Relaxed structures: Pm-3m MgPd(110) on P4/mmm FePt(100)

3 cells of MgPd(110) on 4 of FePt(100), with [1-11] along [010]; the film is strained by +0.2% and −3.6% in the plane and +1.7% along its normal. The learned potential PET-MAD placed the film on the substrate, for up to three pairs of terminations. DFT then relaxed up to 6 Å on each side of the interface, with the rest of the substrate held and the rest of the film rigid, and the same atoms of each slab alone.

The interface (20 Fe, 18 Mg, 18 Pd and 20 Pt atoms), relaxed in r2SCAN+rVV10:
76
Lattice="5.4544 0 0 0 7.4183 0 0 0 40.32" pbc="T T F"
Fe 0 0 7.277
Fe 2.727 0 7.277
Fe 0 3.709 7.277
Fe 2.727 3.709 7.277
Pt 1.364 1.855 8.64
Pt 4.091 1.855 8.64
Pt 1.364 5.564 8.64
Pt 4.091 5.564 8.64
Fe 0 0 10.004
Fe 2.727 0 10.004
Fe 0 3.709 10.004
Fe 2.727 3.709 10.004
Pt 1.364 1.855 11.367
Pt 4.091 1.855 11.367
Pt 1.364 5.564 11.367
Pt 4.091 5.564 11.367
Fe 0 0 12.731
Fe 2.727 0 12.731
Fe 0 3.709 12.731
Fe 2.727 3.709 12.731
Pt 1.364 1.855 14.094
Pt 4.091 1.855 14.094
Pt 1.364 5.564 14.094
Pt 4.091 5.564 14.094
Fe 0.016 0.002 15.419
Fe 2.711 7.415 15.419
Fe 2.741 3.71 15.451
Fe 5.44 3.708 15.45
Pt 1.363 1.85 16.816
Pt 4.085 1.802 16.807
Pt 1.363 5.567 16.817
Pt 4.095 5.616 16.808
Fe 2.782 3.689 18.208
Fe 5.397 3.729 18.209
Fe 2.66 0.014 18.278
Fe 0.067 7.4 18.281
Pt 4.027 1.801 19.527
Pt 1.251 1.949 19.544
Pt 1.474 5.469 19.548
Pt 4.151 5.613 19.531
Mg 4.071 3.697 21.451
Mg 2.445 1.17 21.697
Mg 0.265 6.216 21.707
Pd 1.346 3.697 21.75
Pd 5.168 1.298 21.885
Pd 2.996 6.092 21.891
Mg 0.489 2.489 24.015
Pd 3.218 2.468 23.966
Mg 2.214 4.897 24.017
Pd 4.939 4.918 23.969
Pd 1.354 7.404 24
Mg 4.082 7.404 24.002
Mg 2.273 1.225 26.235
Mg 4.078 3.693 26.236
Mg 0.431 6.161 26.235
Pd 4.998 1.223 26.258
Pd 1.351 3.693 26.279
Pd 3.161 6.163 26.257
Mg 0.444 2.456 28.509
Pd 3.171 2.456 28.509
Mg 2.262 4.929 28.509
Pd 4.989 4.929 28.509
Pd 1.353 7.402 28.509
Mg 4.08 7.402 28.509
Mg 2.26 1.222 30.725
Mg 4.078 3.694 30.725
Mg 0.442 6.167 30.725
Pd 4.988 1.222 30.761
Pd 1.352 3.695 30.761
Pd 3.17 6.167 30.761
Pd 3.165 2.465 32.853
Pd 4.983 4.937 32.853
Pd 1.347 7.41 32.853
Mg 0.438 2.467 33.1
Mg 2.256 4.939 33.1
Mg 4.074 7.412 33.1

The strained slab of Pm-3m MgPd(110) alone (18 Mg and 18 Pd atoms), relaxed in r2SCAN+rVV10:
36
Lattice="5.4544 0 0 0 7.4183 0 0 0 25.6" pbc="T T F"
Mg 2.251 1.22 6.989
Mg 4.069 3.692 6.993
Mg 0.434 6.165 6.988
Pd 4.978 1.218 7.318
Pd 1.342 3.692 7.319
Pd 3.161 6.166 7.318
Mg 0.437 2.451 9.443
Pd 3.163 2.451 9.367
Mg 2.257 4.924 9.443
Pd 4.983 4.925 9.367
Pd 1.346 7.397 9.366
Mg 4.074 7.397 9.443
Mg 2.256 1.213 11.637
Mg 4.075 3.686 11.637
Mg 0.439 6.159 11.637
Pd 4.984 1.213 11.699
Pd 1.348 3.686 11.699
Pd 3.166 6.159 11.699
Mg 0.441 2.448 13.93
Pd 3.168 2.448 13.93
Mg 2.259 4.921 13.93
Pd 4.986 4.921 13.93
Pd 1.35 7.393 13.93
Mg 4.077 7.393 13.93
Mg 2.257 1.213 16.145
Mg 4.075 3.686 16.145
Mg 0.439 6.159 16.145
Pd 4.985 1.213 16.182
Pd 1.349 3.686 16.182
Pd 3.167 6.159 16.182
Pd 3.162 2.456 18.274
Pd 4.98 4.929 18.274
Pd 1.344 7.402 18.274
Mg 0.435 2.458 18.52
Mg 2.253 4.931 18.52
Mg 4.071 7.404 18.52

The interface (20 Fe, 18 Mg, 18 Pd and 20 Pt atoms), relaxed in r2SCAN+rVV10:
76
Lattice="5.4544 0 0 0 7.4183 0 0 0 40.32" pbc="T T F"
Pt 1.364 1.855 7.253
Pt 4.091 1.855 7.253
Pt 1.364 5.564 7.253
Pt 4.091 5.564 7.253
Fe 0 0 8.617
Fe 2.727 0 8.617
Fe 0 3.709 8.617
Fe 2.727 3.709 8.617
Pt 1.364 1.855 9.981
Pt 4.091 1.855 9.981
Pt 1.364 5.564 9.981
Pt 4.091 5.564 9.981
Fe 0 0 11.344
Fe 2.727 0 11.344
Fe 0 3.709 11.344
Fe 2.727 3.709 11.344
Pt 1.364 1.855 12.708
Pt 4.091 1.855 12.708
Pt 1.364 5.564 12.708
Pt 4.091 5.564 12.708
Fe 0 0 14.072
Fe 2.727 0 14.072
Fe 0 3.709 14.072
Fe 2.727 3.709 14.072
Pt 1.361 1.854 15.428
Pt 4.087 1.86 15.435
Pt 1.36 5.565 15.418
Pt 4.086 5.559 15.423
Fe 2.725 0.008 16.771
Fe 5.444 0.005 16.752
Fe 2.715 3.705 16.773
Fe 5.449 3.708 16.776
Pt 1.344 5.565 18.141
Pt 1.348 1.862 18.193
Pt 4.079 1.857 18.208
Pt 4.061 5.563 18.175
Fe 5.428 7.39 19.243
Fe 2.679 0.014 19.344
Fe 2.706 3.718 19.269
Fe 5.428 3.725 19.331
Pd 1.132 5.52 20.968
Mg 3.788 5.407 21.262
Pd 4.225 2.785 21.405
Mg 1.539 2.851 21.524
Pd 2.617 0.412 21.785
Mg 5.34 0.418 21.779
Mg 5.295 4.125 23.618
Pd 2.59 4.122 23.711
Mg 1.615 6.522 23.761
Pd 0.788 1.665 23.884
Mg 3.511 1.681 23.87
Pd 4.328 6.564 23.856
Pd 0.711 5.337 26.016
Mg 3.441 5.338 26.044
Pd 2.539 0.4 26.075
Mg 5.277 0.399 26.076
Mg 1.691 2.908 26.052
Pd 4.427 2.906 26.058
Pd 0.739 1.645 28.323
Mg 3.466 1.645 28.323
Pd 2.557 4.118 28.323
Mg 5.285 4.118 28.323
Mg 1.648 6.591 28.323
Pd 4.375 6.591 28.323
Mg 5.283 0.411 30.538
Mg 1.647 2.884 30.538
Mg 3.465 5.356 30.538
Pd 2.557 0.411 30.574
Pd 4.375 2.884 30.574
Pd 0.739 5.357 30.574
Pd 0.734 1.654 32.667
Pd 2.552 4.127 32.667
Pd 4.37 6.599 32.667
Mg 3.461 1.656 32.913
Mg 5.279 4.129 32.913
Mg 1.643 6.601 32.913
